Relaxed structures: Fm-3m TiN(100) on P63/mmc Zr(10-10)

11 cells of TiN(100) on 6 of Zr(10-10), with [012] along [1-210]; the film is strained by +3.1% and −1.8% in the plane and −0.1% along its normal. The learned potential PET-MAD placed the film on the substrate, for up to three pairs of terminations. DFT then relaxed up to 6 Å on each side of the interface, with the rest of the substrate held and the rest of the film rigid, and the same atoms of each slab alone.

The strained slab of Fm-3m TiN(100) alone (66 N and 66 Ti atoms), relaxed in r2SCAN+rVV10:
132
Lattice="-9.709 0 0 -3.2363 -10.2802 0 0 0 24" pbc="T T F"
N -3.74 -9.65 6.701
N -10.507 -8.716 6.701
N -7.565 -7.781 6.7
N -4.623 -6.846 6.701
N -11.39 -5.912 6.701
N -8.448 -4.977 6.7
N -5.505 -4.043 6.701
N -2.563 -3.108 6.7
N -9.33 -2.174 6.7
N -6.388 -1.239 6.701
N -3.446 -0.304 6.701
Ti -8.595 -9.65 6.865
Ti -5.653 -8.716 6.865
Ti -2.711 -7.781 6.865
Ti -9.477 -6.846 6.865
Ti -6.535 -5.912 6.865
Ti -3.593 -4.977 6.865
Ti -10.36 -4.043 6.865
Ti -7.418 -3.108 6.865
Ti -4.476 -2.174 6.865
Ti -1.534 -1.24 6.865
Ti -8.301 -0.305 6.865
N -8.594 -9.65 8.835
N -5.652 -8.716 8.835
N -2.71 -7.781 8.835
N -9.477 -6.846 8.835
N -6.535 -5.912 8.835
N -3.593 -4.977 8.835
N -10.36 -4.043 8.835
N -7.418 -3.108 8.835
N -4.476 -2.174 8.835
N -1.533 -1.239 8.835
N -8.3 -0.304 8.835
Ti -3.74 -9.65 8.868
Ti -10.507 -8.715 8.868
Ti -7.565 -7.781 8.868
Ti -4.623 -6.846 8.868
Ti -11.39 -5.912 8.868
Ti -8.447 -4.977 8.868
Ti -5.505 -4.043 8.868
Ti -2.563 -3.108 8.868
Ti -9.33 -2.173 8.868
Ti -6.388 -1.239 8.868
Ti -3.446 -0.304 8.868
Ti -8.595 -9.649 10.923
Ti -5.652 -8.715 10.923
Ti -2.71 -7.781 10.923
Ti -9.477 -6.846 10.923
Ti -6.535 -5.911 10.923
Ti -3.593 -4.977 10.923
Ti -10.36 -4.043 10.923
Ti -7.417 -3.108 10.923
Ti -4.475 -2.173 10.923
Ti -1.533 -1.239 10.923
Ti -8.3 -0.304 10.923
N -3.74 -9.65 10.976
N -10.507 -8.715 10.976
N -7.564 -7.781 10.976
N -4.622 -6.846 10.976
N -11.389 -5.912 10.976
N -8.447 -4.977 10.976
N -5.505 -4.042 10.976
N -2.563 -3.108 10.976
N -9.33 -2.173 10.976
N -6.388 -1.239 10.976
N -3.446 -0.304 10.976
N -8.593 -9.649 13.041
N -5.651 -8.715 13.041
N -2.708 -7.78 13.041
N -9.475 -6.846 13.041
N -6.533 -5.911 13.041
N -3.591 -4.977 13.041
N -10.358 -4.042 13.041
N -7.416 -3.107 13.041
N -4.474 -2.173 13.041
N -1.531 -1.238 13.041
N -8.298 -0.304 13.041
Ti -3.741 -9.649 13.068
Ti -10.508 -8.715 13.068
Ti -7.566 -7.78 13.068
Ti -4.624 -6.846 13.068
Ti -11.391 -5.911 13.068
Ti -8.449 -4.977 13.068
Ti -5.506 -4.042 13.068
Ti -2.564 -3.107 13.068
Ti -9.331 -2.173 13.068
Ti -6.389 -1.238 13.068
Ti -3.447 -0.304 13.068
Ti -8.595 -9.651 15.145
Ti -5.653 -8.716 15.145
Ti -2.711 -7.782 15.145
Ti -9.478 -6.847 15.145
Ti -6.535 -5.912 15.145
Ti -3.593 -4.978 15.145
Ti -10.36 -4.043 15.145
Ti -7.418 -3.109 15.145
Ti -4.476 -2.174 15.145
Ti -1.534 -1.24 15.145
Ti -8.301 -0.305 15.145
N -3.739 -9.65 15.164
N -10.505 -8.716 15.164
N -7.563 -7.781 15.164
N -4.621 -6.846 15.164
N -11.388 -5.912 15.164
N -8.446 -4.977 15.164
N -5.504 -4.043 15.164
N -2.562 -3.108 15.164
N -9.329 -2.174 15.164
N -6.387 -1.239 15.164
N -3.444 -0.304 15.164
Ti -3.738 -9.651 17.137
Ti -10.505 -8.716 17.137
Ti -7.563 -7.782 17.137
Ti -4.621 -6.847 17.137
Ti -11.388 -5.913 17.137
Ti -8.446 -4.978 17.137
Ti -5.504 -4.044 17.137
Ti -2.562 -3.109 17.137
Ti -9.328 -2.175 17.137
Ti -6.386 -1.24 17.137
Ti -3.444 -0.305 17.137
N -8.591 -9.649 17.311
N -5.649 -8.714 17.311
N -2.706 -7.779 17.311
N -9.473 -6.845 17.311
N -6.531 -5.91 17.311
N -3.589 -4.976 17.311
N -10.356 -4.041 17.311
N -7.414 -3.107 17.311
N -4.472 -2.172 17.311
N -1.53 -1.237 17.311
N -8.296 -0.303 17.311
